Relaxed structures: Fm-3m Au(111) on Pna21 MgGeN2(100)

14 cells of Au(111) on 3 of MgGeN2(100), with [1-21] along [001]; the film is strained by +2.5% and −2.8% in the plane and +0.2% along its normal. The learned potential PET-MAD placed the film on the substrate, for up to three pairs of terminations. DFT then relaxed up to 6 Å on each side of the interface, with the rest of the substrate held and the rest of the film rigid, and the same atoms of each slab alone.

The interface (Au70Ge42Mg42N84), relaxed in r2SCAN+rVV10:
238
Lattice="5.1618 0 0 0 19.7794 0 0 0 43.2" pbc="T T F"
N 0.492 5.69 6.916
N 0.492 12.284 6.916
N 0.492 18.877 6.916
Mg 2.482 5.778 7.011
Mg 2.482 12.371 7.011
Mg 2.482 18.964 7.011
N 0.689 2.592 7.21
N 0.689 9.185 7.21
N 0.689 15.778 7.21
Ge 2.422 2.523 7.438
Ge 2.422 9.116 7.438
Ge 2.422 15.709 7.438
N 3.291 4.041 7.772
Ge 0.016 4.23 7.799
N 3.291 10.634 7.772
Ge 0.016 10.823 7.799
N 3.291 17.227 7.772
Ge 0.016 17.416 7.799
Mg 5.158 0.777 7.855
Mg 5.158 7.371 7.855
Mg 5.158 13.964 7.855
N 3.08 0.938 8.003
N 3.08 7.531 8.003
N 3.08 14.124 8.003
N 0.474 4.229 9.668
N 0.474 10.822 9.668
N 0.474 17.415 9.668
Ge 2.527 0.809 9.843
Mg 2.58 4.145 9.797
Ge 2.527 7.402 9.843
Mg 2.58 10.738 9.797
Ge 2.527 13.995 9.843
Mg 2.58 17.331 9.797
N 0.685 0.702 9.878
N 0.685 7.295 9.878
N 0.685 13.888 9.878
Ge 5.144 5.75 10.609
N 3.282 5.895 10.552
Ge 5.144 12.343 10.609
N 3.282 12.488 10.552
Ge 5.144 18.936 10.609
N 3.282 19.081 10.552
N 3.063 2.346 10.749
Mg 5.161 2.481 10.663
N 3.063 8.939 10.749
Mg 5.161 9.074 10.663
N 3.063 15.532 10.749
Mg 5.161 15.667 10.663
N 0.488 5.648 12.405
N 0.488 12.241 12.405
N 0.488 18.834 12.405
Mg 2.58 5.781 12.488
Mg 2.58 12.374 12.488
Mg 2.58 18.967 12.488
Ge 2.541 2.467 12.55
N 0.681 2.589 12.625
Ge 2.541 9.06 12.55
N 0.681 9.183 12.625
Ge 2.541 15.653 12.55
N 0.681 15.776 12.625
N 3.262 4.004 13.285
N 3.262 10.597 13.285
N 3.262 17.19 13.285
Mg 0 0.812 13.422
Ge 5.122 4.126 13.36
Mg 0 7.405 13.422
Ge 5.122 10.72 13.36
Mg 0 13.999 13.422
Ge 5.122 17.313 13.36
N 3.069 0.945 13.505
N 3.069 7.539 13.505
N 3.069 14.132 13.505
Mg 2.58 4.109 15.233
N 0.488 4.242 15.15
Mg 2.58 10.702 15.233
N 0.488 10.835 15.15
Mg 2.58 17.295 15.233
N 0.488 17.428 15.15
Ge 2.541 0.83 15.295
Ge 2.541 7.423 15.295
Ge 2.541 14.016 15.295
N 0.681 0.707 15.37
N 0.681 7.3 15.37
N 0.681 13.893 15.37
N 3.262 5.886 16.03
N 3.262 12.479 16.03
N 3.262 19.072 16.03
Ge 5.122 5.763 16.105
Ge 5.122 12.356 16.105
Ge 5.122 18.95 16.105
Mg 0 2.484 16.167
Mg 0 9.077 16.167
Mg 0 15.671 16.167
N 3.069 2.351 16.25
N 3.069 8.944 16.25
N 3.069 15.537 16.25
N 0.488 5.648 17.896
N 0.488 12.241 17.896
N 0.488 18.834 17.896
Ge 2.541 2.467 18.041
Mg 2.58 5.781 17.979
Ge 2.541 9.06 18.041
Mg 2.58 12.374 17.979
Ge 2.541 15.653 18.041
Mg 2.58 18.967 17.979
N 0.681 2.589 18.116
N 0.681 9.183 18.116
N 0.681 15.776 18.116
N 3.262 4.004 18.776
N 3.262 10.597 18.776
N 3.262 17.19 18.776
Mg 0 0.812 18.913
Ge 5.122 4.126 18.851
Mg 0 7.405 18.913
Ge 5.122 10.72 18.851
Mg 0 13.999 18.913
Ge 5.122 17.313 18.851
N 3.069 0.945 18.995
N 3.069 7.539 18.995
N 3.069 14.132 18.995
N 0.491 4.238 20.629
N 0.486 10.838 20.642
N 0.49 17.447 20.635
Mg 2.576 4.11 20.715
Mg 2.585 10.708 20.746
Mg 2.579 17.316 20.724
Ge 2.55 0.847 20.793
Ge 2.548 7.421 20.788
Ge 2.549 14.015 20.797
N 0.689 0.719 20.875
N 0.689 7.295 20.853
N 0.689 13.885 20.861
N 3.268 5.874 21.506
N 3.269 19.09 21.521
Ge 5.119 5.759 21.562
Mg 0.003 9.07 21.647
Ge 5.122 12.354 21.598
N 3.264 12.489 21.567
Mg 5.155 15.675 21.604
Ge 5.121 18.961 21.592
N 3.068 2.376 21.744
Mg 0.002 2.497 21.665
N 3.073 8.937 21.739
N 3.07 15.559 21.712
N 0.521 5.621 23.332
N 0.508 12.228 23.391
N 0.513 18.835 23.39
Mg 2.586 5.734 23.475
Ge 2.561 15.665 23.521
N 0.703 15.785 23.534
Mg 2.58 18.996 23.493
Ge 2.572 2.453 23.562
N 0.712 2.613 23.63
Ge 2.577 9 23.561
N 0.719 9.152 23.598
Mg 2.594 12.373 23.588
N 3.29 17.238 24.2
N 3.298 3.995 24.296
Ge 5.146 4.155 24.345
Mg 0.013 7.353 24.346
N 3.309 10.547 24.26
Ge 5.146 10.684 24.31
Mg 5.151 14.019 24.336
Ge 5.127 17.295 24.28
Mg 5.161 0.821 24.385
N 3.115 0.934 24.402
N 3.128 7.447 24.376
N 3.104 14.185 24.446
Au 2.968 6.879 26.486
Au 2.958 17.855 26.536
Au 2.949 0.969 26.555
Au 2.921 3.923 26.577
Au 0.362 5.262 26.603
Au 3.093 15.008 26.551
Au 3.084 9.629 26.674
Au 0.548 10.972 26.697
Au 0.416 16.617 26.671
Au 0.384 2.425 26.788
Au 0.402 19.383 26.796
Au 0.471 8.132 26.887
Au 3.156 12.325 26.854
Au 0.576 13.76 26.914
Au 2.177 5.293 28.932
Au 2.206 2.466 29.012
Au 2.184 16.582 28.983
Au 2.219 19.406 29.012
Au 4.731 1.044 29.098
Au 4.73 3.874 29.09
Au 4.738 6.644 29.064
Au 2.236 8.082 29.084
Au 4.737 9.528 29.12
Au 2.158 10.905 29.107
Au 4.744 15.221 29.073
Au 4.732 17.998 29.117
Au 4.798 12.338 29.161
Au 2.245 13.787 29.16
Au 1.29 1.043 31.435
Au 3.871 2.456 31.435
Au 1.29 3.869 31.435
Au 3.871 5.282 31.435
Au 1.29 6.694 31.435
Au 3.871 8.107 31.435
Au 1.29 9.52 31.435
Au 3.871 10.933 31.435
Au 1.29 12.346 31.435
Au 3.871 13.758 31.435
Au 1.29 15.171 31.435
Au 3.871 16.584 31.435
Au 1.29 17.997 31.435
Au 3.871 19.41 31.435
Au 3 1.039 33.808
Au 0.419 2.452 33.808
Au 3 3.865 33.808
Au 0.419 5.277 33.808
Au 3 6.69 33.808
Au 0.419 8.103 33.808
Au 3 9.516 33.808
Au 0.419 10.929 33.808
Au 3 12.341 33.808
Au 0.419 13.754 33.808
Au 3 15.167 33.808
Au 0.419 16.58 33.808
Au 3 17.993 33.808
Au 0.419 19.405 33.808
Au 4.708 1.039 36.242
Au 2.127 2.452 36.242
Au 4.708 3.865 36.242
Au 2.127 5.278 36.242
Au 4.708 6.69 36.242
Au 2.127 8.103 36.242
Au 4.708 9.516 36.242
Au 2.127 10.929 36.242
Au 4.708 12.342 36.242
Au 2.127 13.755 36.242
Au 4.708 15.167 36.242
Au 2.127 16.58 36.242
Au 4.708 17.993 36.242
Au 2.127 19.406 36.242

The strained slab of Fm-3m Au(111) alone (Au70), relaxed in r2SCAN+rVV10:
70
Lattice="5.1618 0 0 0 19.7794 0 0 0 23.04" pbc="T T F"
Au 3.114 1.051 6.795
Au 0.534 2.464 6.795
Au 3.115 3.877 6.795
Au 0.535 5.29 6.795
Au 3.117 6.703 6.795
Au 0.536 8.116 6.795
Au 3.116 9.528 6.795
Au 0.535 10.941 6.795
Au 3.115 12.354 6.794
Au 0.533 13.767 6.794
Au 3.114 15.179 6.795
Au 0.533 16.592 6.795
Au 3.114 18.005 6.795
Au 0.533 19.418 6.795
Au 4.789 1.048 9.181
Au 2.209 2.461 9.181
Au 4.79 3.874 9.181
Au 2.209 5.287 9.181
Au 4.79 6.699 9.181
Au 2.21 8.112 9.181
Au 4.791 9.525 9.181
Au 2.21 10.938 9.181
Au 4.791 12.351 9.181
Au 2.209 13.763 9.181
Au 4.79 15.176 9.181
Au 2.21 16.589 9.181
Au 4.79 18.002 9.181
Au 2.208 19.414 9.181
Au 1.3 1.045 11.528
Au 3.881 2.458 11.528
Au 1.3 3.871 11.528
Au 3.881 5.283 11.528
Au 1.3 6.696 11.528
Au 3.881 8.109 11.528
Au 1.3 9.522 11.528
Au 3.881 10.935 11.528
Au 1.3 12.347 11.528
Au 3.881 13.76 11.528
Au 1.3 15.173 11.528
Au 3.881 16.586 11.528
Au 1.3 17.999 11.528
Au 3.881 19.411 11.528
Au 3.01 1.041 13.901
Au 0.429 2.454 13.901
Au 3.01 3.866 13.901
Au 0.429 5.279 13.901
Au 3.01 6.692 13.901
Au 0.429 8.105 13.901
Au 3.01 9.518 13.901
Au 0.429 10.93 13.901
Au 3.01 12.343 13.901
Au 0.429 13.756 13.901
Au 3.01 15.169 13.901
Au 0.429 16.582 13.901
Au 3.01 17.994 13.901
Au 0.429 19.407 13.901
Au 4.718 1.041 16.335
Au 2.138 2.454 16.335
Au 4.718 3.867 16.335
Au 2.138 5.279 16.335
Au 4.718 6.692 16.335
Au 2.138 8.105 16.335
Au 4.718 9.518 16.335
Au 2.138 10.931 16.335
Au 4.718 12.344 16.335
Au 2.138 13.756 16.335
Au 4.718 15.169 16.335
Au 2.138 16.582 16.335
Au 4.718 17.995 16.335
Au 2.138 19.407 16.335
